Relaxed structures: Fm-3m Pt(110) on R3m NiS(02-21)

6 cells of Pt(110) on 2 of NiS(02-21), with [1-1-1] along [01-1-4]; the film is strained by +0.8% and −1.8% in the plane and +1.1% along its normal. The learned potential PET-MAD placed the film on the substrate, for up to three pairs of terminations. DFT then relaxed up to 6 Å on each side of the interface, with the rest of the substrate held and the rest of the film rigid, and the same atoms of each slab alone.

The interface (Ni30Pt54S30), relaxed in r2SCAN+rVV10:
114
Lattice="4.0326 5.5605 0 -7.6673 5.5605 0 0 0 38.4" pbc="T T F"
S -6.003 7.853 7.338
S -0.153 7.853 7.338
S -1.131 3.739 7.896
S -3.757 5.646 7.894
S 2.093 5.646 7.894
S -2.948 9.299 7.896
Ni -0.29 1.724 7.964
Ni -5.935 5.819 7.97
Ni -0.085 5.819 7.97
Ni -2.107 7.285 7.964
Ni -3.213 3.634 8.787
Ni -5.03 9.194 8.787
S 0.628 0.867 9.764
S -1.189 6.428 9.764
Ni -1.188 4.256 10.106
Ni -3.251 5.751 10.107
Ni 2.599 5.751 10.107
Ni -3.006 9.817 10.106
S -2.283 2.242 10.449
S -4.824 4.086 10.447
S 1.025 4.086 10.447
S -4.1 7.802 10.449
Ni 1.528 2.106 11.371
Ni -0.289 7.667 11.371
S -2.257 4.954 12.104
S 3.593 4.954 12.104
Ni -2.29 2.785 12.63
Ni -4.309 4.249 12.63
Ni 1.541 4.249 12.63
Ni -4.108 8.345 12.63
S -0.084 2.598 12.934
S -5.172 6.287 12.934
S 0.678 6.287 12.934
S -1.902 8.158 12.934
Ni -7.227 6.154 13.789
Ni -1.374 6.163 13.813
S 2.495 3.451 14.632
S -3.361 3.482 14.651
Ni 0.449 2.719 15.106
Ni -5.221 6.805 15.118
Ni 0.663 6.849 15.095
Ni -1.367 8.277 15.137
S -1.175 1.173 15.409
S -6.303 4.74 15.407
S -0.409 4.766 15.398
S -2.98 6.655 15.471
Ni 3.338 4.746 16.207
Ni -2.43 4.657 16.328
S -6.253 7.45 17.093
S -0.284 7.473 17.117
Ni -6.215 5.261 17.526
Ni -0.297 5.289 17.535
Ni -0.691 1.294 17.567
Ni -2.339 6.788 17.605
S 1.879 5.188 17.881
S -4.044 5.29 18.02
S -1.32 3.402 18.054
Ni -4.926 8.778 18.078
S -2.838 8.834 18.308
Ni -3.403 3.323 18.62
Pt -1.539 5.072 19.827
Pt -1.469 7.866 19.879
Pt -1.486 2.158 19.983
Pt -5.314 5.144 19.953
Pt 2.332 4.996 20.077
Pt -5.374 7.786 20.225
Pt -3.462 3.606 21.345
Pt 0.372 6.419 21.262
Pt 0.357 0.785 21.36
Pt 0.347 3.629 21.386
Pt -3.349 6.422 21.383
Pt -3.333 9.177 21.407
Pt -1.591 2.174 22.752
Pt -5.383 4.984 22.769
Pt -1.506 4.991 22.765
Pt 2.365 4.976 22.765
Pt -1.417 7.772 22.787
Pt -5.348 7.762 22.874
Pt 0.323 0.794 24.181
Pt -3.477 3.587 24.173
Pt 0.383 3.592 24.201
Pt -3.409 6.358 24.195
Pt 0.485 6.364 24.164
Pt -3.342 9.147 24.2
Pt -1.571 2.196 25.6
Pt -5.405 4.976 25.6
Pt -1.505 4.976 25.6
Pt 2.395 4.976 25.6
Pt -5.338 7.756 25.6
Pt -1.439 7.756 25.6
Pt 0.346 0.805 26.977
Pt -3.488 3.585 26.977
Pt 0.412 3.585 26.977
Pt -3.422 6.365 26.977
Pt 0.478 6.365 26.977
Pt -3.355 9.146 26.977
Pt -1.57 2.195 28.379
Pt -5.404 4.975 28.379
Pt -1.504 4.975 28.379
Pt 2.396 4.975 28.379
Pt -5.338 7.756 28.379
Pt -1.438 7.756 28.379
Pt 0.35 0.803 29.875
Pt -3.484 3.583 29.875
Pt 0.416 3.583 29.875
Pt -3.418 6.363 29.875
Pt 0.482 6.363 29.875
Pt -3.351 9.144 29.875
Pt -1.566 2.191 31.08
Pt -5.4 4.971 31.08
Pt -1.5 4.971 31.08
Pt 2.4 4.971 31.08
Pt -5.333 7.752 31.08
Pt -1.433 7.752 31.08

The strained slab of Fm-3m Pt(110) alone (Pt54), relaxed in r2SCAN+rVV10:
54
Lattice="4.0326 5.5605 0 -7.6673 5.5605 0 0 0 24" pbc="T T F"
Pt -1.54 2.198 6.546
Pt -5.373 4.979 6.546
Pt -1.473 4.979 6.546
Pt 2.427 4.979 6.546
Pt -5.307 7.759 6.546
Pt -1.407 7.759 6.546
Pt 0.377 0.808 7.723
Pt -3.457 3.588 7.723
Pt 0.443 3.588 7.723
Pt -3.39 6.368 7.723
Pt 0.509 6.368 7.723
Pt -3.324 9.149 7.723
Pt -1.541 2.197 9.242
Pt -5.375 4.977 9.242
Pt -1.475 4.977 9.242
Pt 2.425 4.977 9.242
Pt -5.308 7.758 9.242
Pt -1.408 7.758 9.242
Pt 0.375 0.807 10.597
Pt -3.458 3.587 10.597
Pt 0.442 3.587 10.597
Pt -3.392 6.367 10.597
Pt 0.508 6.367 10.597
Pt -3.326 9.148 10.597
Pt -1.542 2.198 12.008
Pt -5.375 4.978 12.008
Pt -1.475 4.978 12.008
Pt 2.425 4.978 12.008
Pt -5.309 7.758 12.008
Pt -1.409 7.758 12.008
Pt 0.375 0.807 13.385
Pt -3.458 3.587 13.385
Pt 0.442 3.587 13.385
Pt -3.392 6.368 13.385
Pt 0.508 6.368 13.385
Pt -3.326 9.148 13.385
Pt -1.541 2.197 14.787
Pt -5.374 4.978 14.787
Pt -1.474 4.978 14.787
Pt 2.426 4.977 14.787
Pt -5.308 7.758 14.787
Pt -1.408 7.758 14.787
Pt 0.379 0.805 16.283
Pt -3.454 3.585 16.283
Pt 0.446 3.585 16.283
Pt -3.388 6.365 16.283
Pt 0.512 6.365 16.283
Pt -3.322 9.146 16.283
Pt -1.536 2.193 17.488
Pt -5.37 4.974 17.488
Pt -1.47 4.974 17.488
Pt 2.43 4.974 17.488
Pt -5.304 7.754 17.488
Pt -1.404 7.754 17.488
